Relaxed crystal structures

In4As3P (P-43m), relaxed in r2SCAN:
{"group": "P-43m", "cell": {"a": 6.056}, "sites": [["In", "4e", 0.2461, 0.2461, 0.2461], ["As", "3c", 0, 0.5, 0.5], ["P", "1a", 0, 0, 0]]}
